Relaxed structures: Fm-3m Al(111) on Pnma Ru2Si(010)

17 cells of Al(111) on 3 of Ru2Si(010), with [2-31] along [001]; the film is strained by +1.9% and −1.8% in the plane and +0.2% along its normal. The learned potential PET-MAD placed the film on the substrate, for up to three pairs of terminations. DFT then relaxed up to 6 Å on each side of the interface, with the rest of the substrate held and the rest of the film rigid, and the same atoms of each slab alone.

The interface (Al102Ru72Si36), relaxed in r2SCAN+rVV10:
210
Lattice="0 7.3835 0 -15.7811 0 0 0 0 38.4" pbc="T T F"
Si -14.751 0.624 7.406
Ru -12.224 0.62 7.39
Si -9.49 0.624 7.406
Ru -6.964 0.62 7.39
Si -4.23 0.624 7.406
Ru -1.704 0.62 7.39
Ru -14.853 3.071 7.389
Si -12.122 3.068 7.406
Ru -9.592 3.071 7.389
Si -6.861 3.068 7.406
Ru -4.332 3.071 7.389
Si -1.601 3.068 7.406
Ru -13.074 5.284 7.492
Ru -7.814 5.284 7.492
Ru -2.554 5.284 7.492
Ru -15.703 5.795 7.491
Ru -10.443 5.795 7.491
Ru -5.182 5.795 7.491
Ru -10.599 1.59 9.444
Ru -5.338 1.59 9.444
Ru -0.078 1.59 9.444
Ru -13.227 2.105 9.444
Ru -7.966 2.105 9.444
Ru -2.706 2.105 9.444
Ru -11.376 4.209 9.367
Ru -6.116 4.209 9.367
Ru -0.855 4.209 9.367
Si -14.217 4.337 9.362
Si -8.957 4.337 9.362
Si -3.696 4.337 9.362
Si -11.588 6.739 9.362
Si -6.327 6.739 9.362
Si -1.067 6.739 9.362
Ru -14.009 6.87 9.369
Ru -8.748 6.87 9.369
Ru -3.488 6.87 9.369
Ru -12.286 0.469 11.399
Ru -7.026 0.469 11.399
Ru -1.766 0.469 11.399
Si -14.706 0.735 11.389
Si -9.445 0.735 11.389
Si -4.185 0.735 11.389
Si -12.076 2.959 11.389
Si -6.815 2.959 11.389
Si -1.555 2.959 11.389
Ru -14.917 3.223 11.399
Ru -9.657 3.223 11.399
Ru -4.396 3.223 11.399
Ru -13.053 5.239 11.375
Ru -7.793 5.239 11.375
Ru -2.533 5.239 11.375
Ru -15.684 5.837 11.374
Ru -10.423 5.837 11.374
Ru -5.163 5.837 11.374
Ru -5.311 1.55 13.333
Ru -10.575 1.586 13.372
Ru -0.057 1.553 13.37
Ru -7.943 2.138 13.359
Ru -2.682 2.122 13.355
Ru -13.201 2.158 13.367
Ru -11.357 4.191 13.429
Ru -6.151 4.156 13.407
Ru -0.844 4.154 13.418
Si -14.196 4.418 13.388
Si -3.695 4.395 13.38
Si -8.891 4.454 13.373
Si -1.008 6.632 13.387
Si -11.575 6.688 13.41
Si -6.333 6.667 13.387
Ru -14.022 6.909 13.405
Ru -8.765 6.895 13.434
Ru -3.471 6.902 13.377
Ru -1.769 0.503 15.318
Ru -7 0.602 15.341
Ru -9.587 3.196 15.306
Ru -2.528 5.205 15.299
Ru -13.064 5.282 15.326
Ru -5.135 5.77 15.26
Ru -12.299 0.637 15.388
Si -9.434 0.738 15.449
Ru -4.409 3.045 15.356
Ru -14.902 3.11 15.372
Ru -15.687 5.784 15.437
Si -14.693 0.647 15.476
Si -4.181 0.618 15.461
Si -6.793 3.037 15.505
Si -1.547 2.951 15.488
Si -12.039 3.087 15.537
Ru -7.788 5.282 15.47
Ru -10.445 5.875 15.451
Si -6.33 6.604 17.131
Si -3.508 4.103 17.23
Si -14.352 4.399 17.249
Si -9.367 4.646 17.237
Si -1.167 6.734 17.239
Si -11.431 7.039 17.316
Ru -10.575 1.879 17.436
Ru -5.416 1.411 17.497
Ru -0.108 1.476 17.472
Ru -2.748 1.891 17.475
Ru -13.29 2.216 17.531
Ru -5.806 4.336 17.496
Ru -3.618 6.524 17.509
Ru -13.855 6.782 17.502
Ru -7.987 2.683 17.625
Ru -1.069 4.341 17.593
Ru -8.711 7.051 17.558
Ru -11.774 4.649 17.691
Al -7.727 4.783 19.205
Al -6.851 0.12 19.401
Al -15.349 5.766 19.376
Al -4.148 0.561 19.469
Al -1.434 0.752 19.5
Al -14.42 0.945 19.462
Al -11.751 1.28 19.535
Al -9.017 1.473 19.486
Al -6.084 2.689 19.506
Al -0.224 3.126 19.54
Al -10.438 3.641 19.47
Al -4.939 5.298 19.528
Al -2.262 5.57 19.524
Al -9.97 6.318 19.533
Al -3.08 2.999 19.625
Al -13.242 3.545 19.605
Al -12.621 6.114 19.597
Al -8.154 6.128 21.734
Al -15.616 0.03 21.773
Al -12.859 0.428 21.828
Al -10.049 0.854 21.836
Al -7.279 1.399 21.773
Al -4.473 1.907 21.804
Al -1.647 2.276 21.832
Al -14.66 2.62 21.828
Al -11.852 3.019 21.839
Al -9.083 3.522 21.756
Al -6.329 4.052 21.801
Al -3.527 4.508 21.783
Al -0.753 4.854 21.817
Al -13.778 5.203 21.802
Al -5.406 6.685 21.752
Al -2.625 7.096 21.799
Al -10.966 5.635 21.877
Al -8.489 0.369 24.101
Al -5.704 0.803 24.101
Al -2.92 1.237 24.101
Al -0.135 1.671 24.101
Al -13.131 2.106 24.101
Al -10.346 2.54 24.101
Al -7.561 2.974 24.101
Al -4.776 3.409 24.101
Al -1.991 3.843 24.101
Al -14.987 4.277 24.101
Al -12.202 4.712 24.101
Al -9.418 5.146 24.101
Al -6.633 5.58 24.101
Al -3.848 6.015 24.101
Al -1.063 6.449 24.101
Al -14.059 6.883 24.101
Al -11.274 7.318 24.101
Al -4.157 0.224 26.403
Al -1.372 0.658 26.403
Al -14.368 1.092 26.403
Al -11.584 1.527 26.403
Al -8.799 1.961 26.403
Al -6.014 2.395 26.403
Al -3.229 2.83 26.403
Al -0.444 3.264 26.403
Al -13.44 3.698 26.403
Al -10.655 4.133 26.403
Al -7.87 4.567 26.403
Al -5.085 5.001 26.403
Al -2.301 5.436 26.403
Al -15.297 5.87 26.403
Al -12.512 6.304 26.403
Al -9.727 6.739 26.403
Al -6.942 7.173 26.403
Al -15.629 0.073 28.698
Al -12.844 0.507 28.698
Al -10.059 0.942 28.698
Al -7.274 1.376 28.698
Al -4.489 1.81 28.698
Al -1.704 2.245 28.698
Al -14.7 2.679 28.698
Al -11.915 3.113 28.698
Al -9.13 3.548 28.698
Al -6.346 3.982 28.698
Al -3.561 4.416 28.698
Al -0.776 4.851 28.698
Al -13.772 5.285 28.698
Al -10.987 5.719 28.698
Al -8.202 6.154 28.698
Al -5.417 6.588 28.698
Al -2.632 7.022 28.698
Al -8.529 0.356 31.017
Al -5.745 0.79 31.017
Al -2.96 1.224 31.017
Al -0.175 1.659 31.017
Al -13.171 2.093 31.017
Al -10.386 2.527 31.017
Al -7.601 2.962 31.017
Al -4.816 3.396 31.017
Al -2.031 3.83 31.017
Al -15.027 4.265 31.017
Al -12.243 4.699 31.017
Al -9.458 5.133 31.017
Al -6.673 5.568 31.017
Al -3.888 6.002 31.017
Al -1.103 6.436 31.017
Al -14.099 6.871 31.017
Al -11.314 7.305 31.017

The strained slab of Fm-3m Al(111) alone (Al102), relaxed in r2SCAN+rVV10:
102
Lattice="0 7.3835 0 -15.7811 0 0 0 0 25.6" pbc="T T F"
Al -4.135 0.223 7.065
Al -1.351 0.657 7.065
Al -14.347 1.092 7.065
Al -11.562 1.526 7.065
Al -8.777 1.96 7.065
Al -5.992 2.395 7.065
Al -3.207 2.829 7.065
Al -0.422 3.263 7.065
Al -13.418 3.698 7.065
Al -10.633 4.132 7.065
Al -7.849 4.566 7.065
Al -5.064 5.001 7.065
Al -2.279 5.435 7.065
Al -15.275 5.869 7.065
Al -12.49 6.303 7.065
Al -9.705 6.738 7.065
Al -6.92 7.172 7.065
Al -15.593 0.087 9.355
Al -12.808 0.521 9.355
Al -10.023 0.955 9.355
Al -7.238 1.39 9.355
Al -4.453 1.824 9.355
Al -1.668 2.259 9.355
Al -14.665 2.693 9.355
Al -11.88 3.127 9.355
Al -9.095 3.561 9.355
Al -6.31 3.996 9.355
Al -3.525 4.43 9.355
Al -0.74 4.864 9.355
Al -13.736 5.299 9.355
Al -10.951 5.733 9.355
Al -8.166 6.167 9.355
Al -5.382 6.602 9.355
Al -2.597 7.036 9.355
Al -8.493 0.377 11.65
Al -5.708 0.811 11.65
Al -2.923 1.246 11.65
Al -0.138 1.68 11.65
Al -13.134 2.115 11.65
Al -10.35 2.549 11.65
Al -7.565 2.983 11.65
Al -4.78 3.417 11.65
Al -1.995 3.852 11.65
Al -14.991 4.286 11.65
Al -12.206 4.72 11.65
Al -9.421 5.155 11.65
Al -6.636 5.589 11.65
Al -3.851 6.023 11.65
Al -1.067 6.458 11.65
Al -14.063 6.892 11.65
Al -11.278 7.326 11.65
Al -4.161 0.232 13.952
Al -1.376 0.667 13.952
Al -14.372 1.101 13.952
Al -11.587 1.535 13.952
Al -8.802 1.97 13.952
Al -6.018 2.404 13.952
Al -3.233 2.838 13.952
Al -0.448 3.273 13.952
Al -13.444 3.707 13.952
Al -10.659 4.141 13.952
Al -7.874 4.576 13.952
Al -5.089 5.01 13.952
Al -2.304 5.444 13.952
Al -15.3 5.879 13.952
Al -12.516 6.313 13.952
Al -9.731 6.747 13.952
Al -6.946 7.181 13.952
Al -15.632 0.082 16.247
Al -12.847 0.516 16.247
Al -10.062 0.95 16.247
Al -7.278 1.385 16.247
Al -4.493 1.819 16.247
Al -1.708 2.253 16.247
Al -14.704 2.688 16.247
Al -11.919 3.122 16.247
Al -9.134 3.556 16.247
Al -6.349 3.991 16.247
Al -3.564 4.425 16.247
Al -0.779 4.859 16.247
Al -13.776 5.294 16.247
Al -10.991 5.728 16.247
Al -8.206 6.162 16.247
Al -5.421 6.597 16.247
Al -2.636 7.031 16.247
Al -8.533 0.364 18.566
Al -5.748 0.799 18.566
Al -2.963 1.233 18.566
Al -0.178 1.667 18.566
Al -13.175 2.102 18.566
Al -10.39 2.536 18.566
Al -7.605 2.97 18.566
Al -4.82 3.405 18.566
Al -2.035 3.839 18.566
Al -15.031 4.273 18.566
Al -12.246 4.708 18.566
Al -9.461 5.142 18.566
Al -6.676 5.576 18.566
Al -3.892 6.011 18.566
Al -1.107 6.445 18.566
Al -14.103 6.879 18.566
Al -11.318 7.314 18.566
